Relaxed crystal structures

Na2Si2Se5 (Cmcm), relaxed in r2SCAN+rVV10:
{"group": "Cmcm", "cell": {"a": 13.343, "b": 13.071, "c": 10.853}, "sites": [["Na", "8e", 0.1506, 0, 0], ["Na", "8g", 0.1707, 0.2452, 0.25], ["Si", "8f", 0, 0.2531, 0.5815], ["Si", "8g", 0.1353, 0.5477, 0.25], ["Se", "4c", 0, 0.4421, 0.25], ["Se", "4c", 0, 0.8509, 0.25], ["Se", "8f", 0, 0.155, 0.0842], ["Se", "8g", 0.2281, 0.9536, 0.25], ["Se", "16h", 0.1427, 0.3517, 0.5763]]}

Na2Ge2Se5 (Cmcm), relaxed in r2SCAN+rVV10:
{"group": "Cmcm", "cell": {"a": 13.414, "b": 13.304, "c": 10.991}, "sites": [["Na", "8e", 0.1466, 0, 0], ["Na", "8g", 0.1738, 0.2431, 0.25], ["Ge", "8f", 0, 0.2562, 0.5782], ["Ge", "8g", 0.1386, 0.5417, 0.25], ["Se", "4c", 0, 0.4335, 0.25], ["Se", "4c", 0, 0.8501, 0.25], ["Se", "8f", 0, 0.1539, 0.0894], ["Se", "8g", 0.2196, 0.9464, 0.25], ["Se", "16h", 0.1478, 0.355, 0.5729]]}

Na2Ge2Se5 (Pna21), relaxed in r2SCAN+rVV10:
{"group": "Pna2_1", "cell": {"a": 13.836, "b": 6.146, "c": 11.143}, "sites": [["Na", "4a", 0.0351, -0.0005, 0], ["Na", "4a", 0.0636, 0.4971, 0.2504], ["Ge", "4a", 0.1548, 0.5435, 0.5483], ["Ge", "4a", 0.2073, 0.0371, 0.3565], ["Se", "4a", 0.0049, 0.5006, 0.0007], ["Se", "4a", 0.0609, 0.9998, 0.2642], ["Se", "4a", 0.1603, 0.3937, 0.7454], ["Se", "4a", 0.2133, 0.9077, 0.5598], ["Se", "4a", 0.2396, 0.9038, 0.8956]]}

Sr2Ga2Se5 (Pna21), relaxed in r2SCAN:
{"group": "Pna2_1", "cell": {"a": 13.634, "b": 6.377, "c": 11.61}, "sites": [["Sr", "4a", 0.0206, 0.0096, 0], ["Sr", "4a", 0.0877, 0.5096, 0.246], ["Ga", "4a", 0.165, 0.5377, 0.5603], ["Ga", "4a", 0.2317, 0.0366, 0.3692], ["Se", "4a", 0.002, 0.5054, -0.0032], ["Se", "4a", 0.0775, 1.0132, 0.2627], ["Se", "4a", 0.1492, 0.383, 0.7463], ["Se", "4a", 0.2092, 0.9056, 0.5644], ["Se", "4a", 0.2304, 0.9025, 0.9074]]}

Ba2In2Se5 (Pna21), relaxed in r2SCAN+rVV10:
{"group": "Pna2_1", "cell": {"a": 14.189, "b": 6.707, "c": 12.084}, "sites": [["Ba", "4a", 0.0206, 0.0253, 0], ["Ba", "4a", 0.0976, 0.5149, 0.2461], ["In", "4a", 0.1656, 0.5098, 0.5721], ["In", "4a", 0.2392, 0.0151, 0.3795], ["Se", "4a", 0.004, 0.5207, 0.9959], ["Se", "4a", 0.0832, 0.0136, 0.2631], ["Se", "4a", 0.1433, 0.3301, 0.7575], ["Se", "4a", 0.2085, 0.8878, 0.5806], ["Se", "4a", 0.2246, 0.8884, 0.9131]]}

Sr2Ga2Se5 (Pbca), relaxed in r2SCAN+rVV10:
{"group": "Pbca", "cell": {"a": 11.623, "b": 13.03, "c": 12.529}, "sites": [["Sr", "8c", -0.0018, 0.197, 0.0269], ["Sr", "8c", 0.2472, 0.1899, 0.7454], ["Ga", "8c", 0.0617, 0.5486, 0.2011], ["Ga", "8c", 0.2267, 0.0275, 0.4643], ["Se", "8c", 0.0067, 0.7212, 0.2205], ["Se", "8c", 0.0701, 0.5674, 0.887], ["Se", "8c", 0.0919, 0.0252, 0.8792], ["Se", "8c", 0.2405, 0.0405, 0.141], ["Se", "8c", 0.2354, 0.2082, 0.4864]]}

Ba2In2Se5 (Pbca), relaxed in r2SCAN+rVV10:
{"group": "Pbca", "cell": {"a": 12.264, "b": 13.683, "c": 13.19}, "sites": [["Ba", "8c", 0.0046, 0.1919, 0.0303], ["Ba", "8c", 0.25, 0.1902, 0.7454], ["In", "8c", 0.0605, 0.5512, 0.1946], ["In", "8c", 0.2282, 0.0273, 0.465], ["Se", "8c", 0.0025, 0.727, 0.2164], ["Se", "8c", 0.0677, 0.5741, 0.8932], ["Se", "8c", 0.0891, 0.026, 0.8762], ["Se", "8c", 0.2328, 0.0431, 0.146], ["Se", "8c", 0.2413, 0.2121, 0.4878]]}

Ba2Ga2Se5 (Pbca), relaxed in r2SCAN+rVV10:
{"group": "Pbca", "cell": {"a": 12.008, "b": 13.342, "c": 12.893}, "sites": [["Ba", "8c", 0.9991, 0.1921, 0.0273], ["Ba", "8c", 0.2461, 0.1913, 0.738], ["Ga", "8c", 0.0648, 0.5503, 0.1989], ["Ga", "8c", 0.2211, 0.0265, 0.4574], ["Se", "8c", 0.007, 0.7173, 0.2182], ["Se", "8c", 0.0669, 0.5637, 0.8811], ["Se", "8c", 0.101, 0.0232, 0.8725], ["Se", "8c", 0.2466, 0.0439, 0.129], ["Se", "8c", 0.2328, 0.2025, 0.4788]]}

Ba2Lu2Se5 (Cmc21), relaxed in r2SCAN:
{"group": "Cmc2_1", "cell": {"a": 4.345, "b": 17.793, "c": 13.983}, "sites": [["Ba", "4a", 0, 0.8952, 0.319], ["Ba", "4a", 0, 0.1441, 0.201], ["Lu", "4a", 0, 0.7857, -0.016], ["Lu", "4a", 0, 0.4705, 0.0487], ["Se", "4a", 0, 0.9422, -0.056], ["Se", "4a", 0, 0.6289, 0.0062], ["Se", "4a", 0, 0.3184, 0.1151], ["Se", "4a", 0, 0.28, 0.8525], ["Se", "4a", 0, 0.5103, 0.2307]]}

K2Hf2Se5 (Cmc21), relaxed in r2SCAN:
{"group": "Cmc2_1", "cell": {"a": 4.041, "b": 16.842, "c": 15.353}, "sites": [["K", "4a", 0, 0.9024, 0.319], ["K", "4a", 0, 0.1548, 0.1921], ["Hf", "4a", 0, 0.7807, 0.968], ["Hf", "4a", 0, 0.4782, 0.0497], ["Se", "4a", 0, 0.9465, 0.949], ["Se", "4a", 0, 0.6306, 0.0008], ["Se", "4a", 0, 0.318, 0.0834], ["Se", "4a", 0, 0.2817, 0.8538], ["Se", "4a", 0, 0.5068, 0.2055]]}

K2Th2Se5 (Cmc21), relaxed in r2SCAN:
{"group": "Cmc2_1", "cell": {"a": 4.284, "b": 18.086, "c": 15.761}, "sites": [["K", "4a", 0, 0.6687, 0.329], ["K", "4a", 0, 0.9069, 0.2059], ["Th", "4a", 0, 0.0171, 0.9624], ["Th", "4a", 0, 0.7151, 0.0593], ["Se", "4a", 0, 0.1789, 0.9382], ["Se", "4a", 0, 0.8627, -0.0049], ["Se", "4a", 0, 0.5515, 0.0873], ["Se", "4a", 0, 0.5109, 0.8404], ["Se", "4a", 0, 0.244, 0.1796]]}

Cs2Th2Se5 (Cmc21), relaxed in r2SCAN+rVV10:
{"group": "Cmc2_1", "cell": {"a": 4.294, "b": 18.223, "c": 16.953}, "sites": [["Cs", "4a", 0, 0.6683, 0.325], ["Cs", "4a", 0, 0.9153, 0.2129], ["Th", "4a", 0, 0.021, 0.9781], ["Th", "4a", 0, 0.7209, 0.0615], ["Se", "4a", 0, 0.1812, 0.9518], ["Se", "4a", 0, 0.8667, 0.001], ["Se", "4a", 0, 0.5576, 0.0943], ["Se", "4a", 0, 0.5172, 0.866], ["Se", "4a", 0, 0.2487, 0.1724]]}

Tl2Si2Se5 (Cmcm), relaxed in r2SCAN:
{"group": "Cmcm", "cell": {"a": 14.405, "b": 13.358, "c": 11.564}, "sites": [["Tl", "8e", 0.1573, 0, 0], ["Tl", "8g", 0.1703, 0.2373, 0.25], ["Si", "8f", 0, 0.2529, 0.5921], ["Si", "8g", 0.1258, 0.552, 0.25], ["Se", "4c", 0, 0.4478, 0.25], ["Se", "4c", 0, 0.8527, 0.25], ["Se", "8f", 0, 0.1623, 0.0687], ["Se", "8g", 0.2466, 0.9605, 0.25], ["Se", "16h", 0.1317, 0.3499, 0.5859]]}

Ba2In2Se5 (C2/c), relaxed in r2SCAN+rVV10:
{"group": "C2/c", "cell": {"a": 17.476, "b": 15.006, "c": 8.874, "beta": 105.81}, "sites": [["Ba", "8f", 0.168, 0.4108, 0.5694], ["Ba", "8f", 0.1475, 0.1429, 0.9091], ["In", "8f", 0.0716, 0.3276, 0.1103], ["In", "8f", 0.0985, 0.1203, 0.4258], ["Se", "8f", 0.1577, 0.3795, 0.9401], ["Se", "8f", 0.2047, 0.0357, 0.632], ["Se", "8f", 0.1782, 0.2266, 0.2916], ["Se", "8f", 0.0381, 0.2343, 0.5783], ["Se", "4e", 0, 0.4403, 0.25], ["Se", "4e", 0, 0.0108, 0.25]]}

Ra2Ga2Se5 (Pbca), relaxed in r2SCAN+rVV10:
{"group": "Pbca", "cell": {"a": 12.222, "b": 13.577, "c": 13.107}, "sites": [["Ra", "8c", 0.9994, 0.1904, 0.0263], ["Ra", "8c", 0.2458, 0.1919, 0.7347], ["Ga", "8c", 0.0664, 0.5505, 0.198], ["Ga", "8c", 0.2179, 0.0258, 0.4536], ["Se", "8c", 0.0071, 0.7139, 0.2181], ["Se", "8c", 0.0652, 0.5617, 0.8779], ["Se", "8c", 0.1058, 0.0221, 0.8691], ["Se", "8c", 0.2508, 0.0452, 0.1223], ["Se", "8c", 0.231, 0.1984, 0.4746]]}

Ba2Al2Se5 (Pbca), relaxed in r2SCAN+rVV10:
{"group": "Pbca", "cell": {"a": 11.96, "b": 13.382, "c": 12.867}, "sites": [["Ba", "8c", 1.0005, 0.1931, 0.0266], ["Ba", "8c", 0.2473, 0.1927, 0.7377], ["Al", "8c", 0.0649, 0.5491, 0.2004], ["Al", "8c", 0.2216, 0.0249, 0.458], ["Se", "8c", 0.0061, 0.7142, 0.2187], ["Se", "8c", 0.0672, 0.5625, 0.8801], ["Se", "8c", 0.1023, 0.0231, 0.8723], ["Se", "8c", 0.2485, 0.0442, 0.1286], ["Se", "8c", 0.2332, 0.1993, 0.4779]]}
